Relaxed structures from a DFT study of CO adsorbed on a free monolayer of h-BN

They can include metastable forms and reference structures, such as a clean host or a free molecule. Learned potentials proposed many of the starting structures, and made any amorphous part.

A slab (B25CN25O), relaxed in r2SCAN+rVV10 with the first atom held:
52
Lattice="12.5026 0 0 -6.2513 10.8276 0 0 0 17" pbc="T T F"
B 0 1.444 5.028
N 1.25 0.722 5.029
N 3.751 0.722 5.028
N 6.252 0.722 5.019
N 8.752 0.722 5.014
N 11.252 0.722 5.025
B 2.5 1.444 5.03
B 5 1.444 5.026
B 7.502 1.444 5.018
B 10.002 1.444 5.023
N 0 2.888 5.03
N 2.5 2.888 5.033
N 5.001 2.887 5.032
N 7.501 2.887 5.027
N 10.002 2.888 5.027
B -1.25 3.609 5.03
B 1.25 3.609 5.033
B 3.751 3.609 5.034
B 6.251 3.609 5.032
B 8.752 3.61 5.029
N -1.25 5.053 5.032
N 1.25 5.053 5.034
N 3.751 5.053 5.036
N 6.251 5.053 5.035
N 8.752 5.053 5.033
B -2.501 5.775 5.032
B 0 5.775 5.032
B 2.5 5.775 5.035
B 5.001 5.775 5.036
B 7.502 5.775 5.034
N -2.501 7.219 5.03
N 0 7.219 5.029
N 2.5 7.219 5.032
N 5.001 7.219 5.035
N 7.501 7.219 5.034
B -3.751 7.941 5.031
B -1.251 7.941 5.026
B 1.25 7.94 5.027
B 3.751 7.94 5.031
B 6.251 7.94 5.033
N -3.751 9.384 5.029
N -1.251 9.384 5.015
N 1.25 9.384 5.019
N 3.751 9.384 5.026
N 6.251 9.384 5.031
B -5.001 10.106 5.03
B -2.5 10.106 5.025
B -0.001 10.105 5.016
B 2.501 10.106 5.017
B 5.001 10.106 5.028
C 0.625 10.448 8.133
O 7.844 0.182 8.265

A slab (B25CN25O), relaxed in r2SCAN+rVV10 with the first atom held:
52
Lattice="12.5026 0 0 -6.2513 10.8276 0 0 0 17" pbc="T T F"
B 0 1.444 5.028
N 1.25 0.722 5.028
N 3.751 0.722 5.033
N 6.252 0.723 5.034
N 8.752 0.722 5.031
N 11.252 0.722 5.028
B 2.501 1.444 5.032
B 5.001 1.444 5.034
B 7.502 1.444 5.032
B 10.002 1.444 5.03
N 0 2.888 5.029
N 2.501 2.888 5.033
N 5.001 2.888 5.035
N 7.502 2.888 5.03
N 10.002 2.888 5.028
B -1.25 3.61 5.029
B 1.25 3.61 5.032
B 3.751 3.61 5.033
B 6.252 3.609 5.031
B 8.752 3.61 5.026
N -1.25 5.053 5.027
N 1.25 5.053 5.032
N 3.751 5.053 5.03
N 6.252 5.054 5.026
N 8.752 5.053 5.016
B -2.5 5.775 5.023
B 0 5.775 5.03
B 2.501 5.775 5.031
B 5.001 5.776 5.023
B 7.503 5.775 5.016
N -2.5 7.219 5.023
N 0 7.219 5.031
N 2.501 7.219 5.029
N 5.001 7.219 5.016
N 7.502 7.219 5.008
B -3.75 7.941 5.018
B -1.25 7.941 5.029
B 1.25 7.941 5.031
B 3.751 7.941 5.025
B 6.251 7.941 5.011
N -3.751 9.384 5.025
N -1.25 9.384 5.031
N 1.25 9.384 5.032
N 3.751 9.384 5.026
N 6.252 9.384 5.019
B -5.001 10.106 5.024
B -2.5 10.106 5.03
B 0 10.106 5.033
B 2.501 10.106 5.03
B 5.001 10.106 5.025
C 7.072 6.527 8.149
O 6.198 7.225 8.284

A slab (B25CN25O), relaxed in r2SCAN+rVV10 with the first atom held:
52
Lattice="12.5026 0 0 -6.2513 10.8276 0 0 0 17" pbc="T T F"
B 0 1.444 5.028
N 1.25 0.722 5.029
N 3.751 0.722 5.027
N 6.251 0.722 5.023
N 8.752 0.722 5.029
N 11.252 0.722 5.029
B 2.501 1.444 5.027
B 5.002 1.443 5.019
B 7.502 1.444 5.023
B 10.002 1.444 5.029
N 0 2.888 5.029
N 2.501 2.887 5.024
N 5.001 2.888 5.006
N 7.502 2.887 5.013
N 10.002 2.887 5.028
B -1.25 3.609 5.03
B 1.25 3.609 5.029
B 3.75 3.61 5.014
B 6.252 3.609 5.008
B 8.752 3.609 5.023
N -1.25 5.053 5.032
N 1.251 5.053 5.031
N 3.751 5.053 5.02
N 6.252 5.053 5.018
N 8.752 5.053 5.027
B -2.5 5.775 5.032
B 0 5.775 5.033
B 2.501 5.775 5.029
B 5.001 5.775 5.023
B 7.502 5.775 5.026
N -2.5 7.219 5.034
N 0 7.218 5.034
N 2.501 7.218 5.034
N 5.001 7.218 5.031
N 7.502 7.218 5.032
B -3.751 7.94 5.034
B -1.25 7.94 5.034
B 1.25 7.94 5.035
B 3.751 7.94 5.034
B 6.252 7.94 5.033
N -3.751 9.384 5.034
N -1.25 9.384 5.032
N 1.25 9.384 5.033
N 3.751 9.384 5.034
N 6.252 9.384 5.033
B -5.001 10.106 5.032
B -2.5 10.106 5.032
B 0 10.106 5.03
B 2.501 10.106 5.033
B 5.001 10.106 5.032
C 5.598 3.443 8.142
O 4.859 4.285 8.256

A slab (B25CN25O), relaxed in r2SCAN+rVV10 with the first atom held:
52
Lattice="12.5026 0 0 -6.2513 10.8276 0 0 0 17" pbc="T T F"
B 0 1.444 5.028
N 1.25 0.722 5.035
N 3.751 0.722 5.037
N 6.251 0.722 5.039
N 8.752 0.723 5.037
N 11.252 0.722 5.033
B 2.5 1.444 5.034
B 5.001 1.444 5.038
B 7.501 1.444 5.037
B 10.002 1.444 5.031
N 0 2.888 5.013
N 2.5 2.888 5.03
N 5.001 2.888 5.039
N 7.502 2.888 5.035
N 10.002 2.888 5.021
B -1.25 3.609 5.004
B 1.25 3.61 5.019
B 3.751 3.61 5.035
B 6.251 3.61 5.038
B 8.752 3.61 5.026
N -1.25 5.053 4.994
N 1.25 5.053 5.015
N 3.751 5.053 5.035
N 6.251 5.053 5.038
N 8.752 5.053 5.019
B -2.502 5.776 5.011
B 0 5.775 5.005
B 2.501 5.775 5.028
B 5.001 5.775 5.039
B 7.502 5.775 5.032
N -2.501 7.219 5.019
N 0 7.219 5.019
N 2.5 7.219 5.032
N 5.001 7.219 5.04
N 7.501 7.219 5.034
B -3.751 7.941 5.031
B -1.251 7.941 5.023
B 1.25 7.941 5.029
B 3.751 7.941 5.038
B 6.251 7.941 5.039
N -3.751 9.384 5.036
N -1.25 9.384 5.032
N 1.25 9.384 5.035
N 3.751 9.384 5.039
N 6.251 9.384 5.04
B -5.001 10.106 5.038
B -2.501 10.106 5.035
B 0 10.106 5.035
B 2.5 10.106 5.038
B 5.001 10.106 5.038
C -1.364 4.83 8.18
O -0.357 4.331 8.269
